Relaxed structures: Bi(0001) on Mo2N(100) (anti-anatase structure)

The metal film is strained to fit the substrate, and the learned potential PET-MAD placed it. DFT then relaxed the substrate's upper half and the film's two nearest planes, with the rest of the film rigid.

The strained film alone (42 Bi atoms), relaxed in r2SCAN+rVV10:
42
Lattice="-8.4955 0 0 -4.2477 -15.8068 0 0 0 29.7245" pbc="T T F"
Bi -6.101 -13.315 14.443
Bi -6.094 -8.804 14.45
Bi -1.858 -6.54 14.45
Bi -6.107 -4.277 14.444
Bi -1.851 -2.031 14.45
Bi -10.359 -15.588 14.455
Bi -10.348 -11.067 14.459
Bi -7.539 -15.575 15.98
Bi -11.792 -13.326 15.985
Bi -7.534 -11.064 15.987
Bi -3.298 -8.801 15.981
Bi -7.538 -6.543 15.972
Bi -3.298 -4.286 15.985
Bi -7.554 -2.024 15.997
Bi -4.951 -15.581 18.321
Bi -9.198 -13.322 18.321
Bi -4.951 -11.064 18.321
Bi -9.198 -8.806 18.321
Bi -4.95 -6.548 18.321
Bi -9.198 -4.29 18.321
Bi -4.951 -2.032 18.321
Bi -10.614 -15.581 19.933
Bi -6.366 -13.322 19.933
Bi -10.614 -11.064 19.933
Bi -6.366 -8.806 19.933
Bi -2.119 -6.548 19.933
Bi -6.366 -4.29 19.933
Bi -2.119 -2.032 19.933
Bi -7.782 -15.581 22.332
Bi -12.03 -13.322 22.332
Bi -7.782 -11.064 22.332
Bi -3.535 -8.806 22.332
Bi -7.782 -6.548 22.332
Bi -3.535 -4.29 22.332
Bi -7.782 -2.032 22.332
Bi -4.951 -15.581 23.945
Bi -9.198 -13.322 23.945
Bi -4.951 -11.064 23.945
Bi -9.198 -8.806 23.945
Bi -4.95 -6.548 23.945
Bi -9.198 -4.29 23.945
Bi -4.951 -2.032 23.945

The substrate's slab alone (64 Mo and 32 N atoms), relaxed in r2SCAN+rVV10:
96
Lattice="-8.4955 0 0 -4.2477 -15.8068 0 0 0 29.7245" pbc="T T F"
N -10.62 -13.702 5.5
N -6.372 -13.702 5.5
N -8.495 -8.026 5.5
N -4.247 -8.026 5.5
N -6.372 -5.799 5.5
N -2.124 -5.799 5.5
N -8.495 -0.123 5.5
N -4.247 -0.123 5.5
Mo -10.618 -15.792 5.732
Mo -6.37 -15.792 5.732
Mo -8.495 -13.838 5.732
Mo -4.248 -13.838 5.732
Mo -10.619 -11.667 5.71
Mo -6.371 -11.667 5.71
Mo -8.494 -10.06 5.711
Mo -4.247 -10.06 5.711
Mo -6.37 -7.889 5.732
Mo -2.123 -7.889 5.732
Mo -8.495 -5.934 5.732
Mo -4.248 -5.934 5.732
Mo -6.371 -3.764 5.71
Mo -2.123 -3.764 5.71
Mo -8.494 -2.157 5.711
Mo -4.247 -2.157 5.711
Mo -8.495 -15.697 7.729
Mo -4.248 -15.697 7.729
Mo -10.619 -13.941 7.729
Mo -6.372 -13.941 7.729
Mo -8.495 -11.965 7.729
Mo -4.248 -11.965 7.729
N -10.619 -11.855 7.729
N -6.372 -11.855 7.729
N -8.495 -9.879 7.729
N -4.248 -9.879 7.729
Mo -10.619 -9.769 7.729
Mo -6.372 -9.769 7.729
Mo -8.495 -7.793 7.729
Mo -4.248 -7.793 7.729
Mo -6.372 -6.038 7.729
Mo -2.124 -6.038 7.729
Mo -8.495 -4.062 7.729
Mo -4.248 -4.062 7.729
N -6.372 -3.952 7.729
N -2.124 -3.952 7.729
N -8.495 -1.976 7.729
N -4.248 -1.976 7.729
Mo -6.372 -1.866 7.729
Mo -2.124 -1.866 7.729
N -8.513 -15.782 9.884
N -4.265 -15.782 9.884
N -10.601 -13.859 9.881
N -6.354 -13.859 9.881
Mo -8.486 -13.631 9.854
Mo -4.238 -13.631 9.854
Mo -10.621 -11.765 9.92
Mo -6.373 -11.765 9.92
Mo -8.493 -9.972 9.919
Mo -4.246 -9.972 9.919
Mo -10.629 -8.108 9.851
Mo -6.381 -8.108 9.851
N -8.513 -7.879 9.884
N -4.265 -7.879 9.884
N -6.354 -5.956 9.881
N -2.106 -5.956 9.881
Mo -8.486 -5.727 9.854
Mo -4.238 -5.727 9.854
Mo -6.373 -3.862 9.92
Mo -2.126 -3.862 9.92
Mo -8.493 -2.068 9.919
Mo -4.246 -2.068 9.919
Mo -6.381 -0.204 9.851
Mo -2.133 -0.204 9.851
Mo -8.494 -15.602 11.885
Mo -4.246 -15.602 11.885
Mo -10.622 -14.018 11.879
Mo -6.374 -14.018 11.879
Mo -8.493 -11.844 11.902
Mo -4.245 -11.844 11.902
Mo -10.622 -9.881 11.901
Mo -6.375 -9.881 11.901
Mo -8.494 -7.699 11.885
Mo -4.246 -7.699 11.885
Mo -6.374 -6.115 11.879
Mo -2.126 -6.115 11.879
Mo -8.493 -3.94 11.902
Mo -4.245 -3.941 11.902
Mo -6.375 -1.978 11.901
Mo -2.127 -1.978 11.901
N -10.616 -11.982 12.134
N -6.368 -11.982 12.134
N -8.499 -9.74 12.128
N -4.251 -9.74 12.128
N -6.368 -4.079 12.134
N -2.12 -4.079 12.134
N -8.499 -1.836 12.128
N -4.251 -1.836 12.128

The strained film alone (42 Bi atoms), relaxed in r2SCAN+rVV10:
42
Lattice="-8.4955 0 0 -4.2477 -15.8068 0 0 0 29.7245" pbc="T T F"
Bi -9.689 -15.706 14.378
Bi -5.441 -13.447 14.378
Bi -9.689 -11.189 14.378
Bi -5.441 -8.931 14.378
Bi -9.689 -6.673 14.378
Bi -5.441 -4.415 14.378
Bi -1.193 -2.157 14.378
Bi -6.881 -15.705 15.908
Bi -11.129 -13.447 15.908
Bi -6.881 -11.188 15.908
Bi -2.633 -8.93 15.908
Bi -6.881 -6.672 15.908
Bi -2.633 -4.414 15.908
Bi -6.881 -2.156 15.908
Bi -4.342 -15.714 18.278
Bi -8.589 -13.456 18.278
Bi -4.342 -11.197 18.278
Bi -8.589 -8.939 18.278
Bi -4.342 -6.681 18.278
Bi -8.589 -4.423 18.278
Bi -4.342 -2.165 18.278
Bi -10.005 -15.714 19.89
Bi -5.758 -13.456 19.89
Bi -10.005 -11.197 19.89
Bi -5.758 -8.939 19.89
Bi -10.005 -6.681 19.89
Bi -5.758 -4.423 19.89
Bi -1.51 -2.165 19.89
Bi -7.174 -15.714 22.289
Bi -11.421 -13.456 22.289
Bi -7.173 -11.197 22.289
Bi -2.926 -8.939 22.289
Bi -7.173 -6.681 22.289
Bi -2.926 -4.423 22.289
Bi -7.173 -2.165 22.289
Bi -4.342 -15.714 23.902
Bi -8.589 -13.456 23.902
Bi -4.342 -11.197 23.902
Bi -8.589 -8.939 23.902
Bi -4.342 -6.681 23.902
Bi -8.589 -4.423 23.902
Bi -4.342 -2.165 23.902
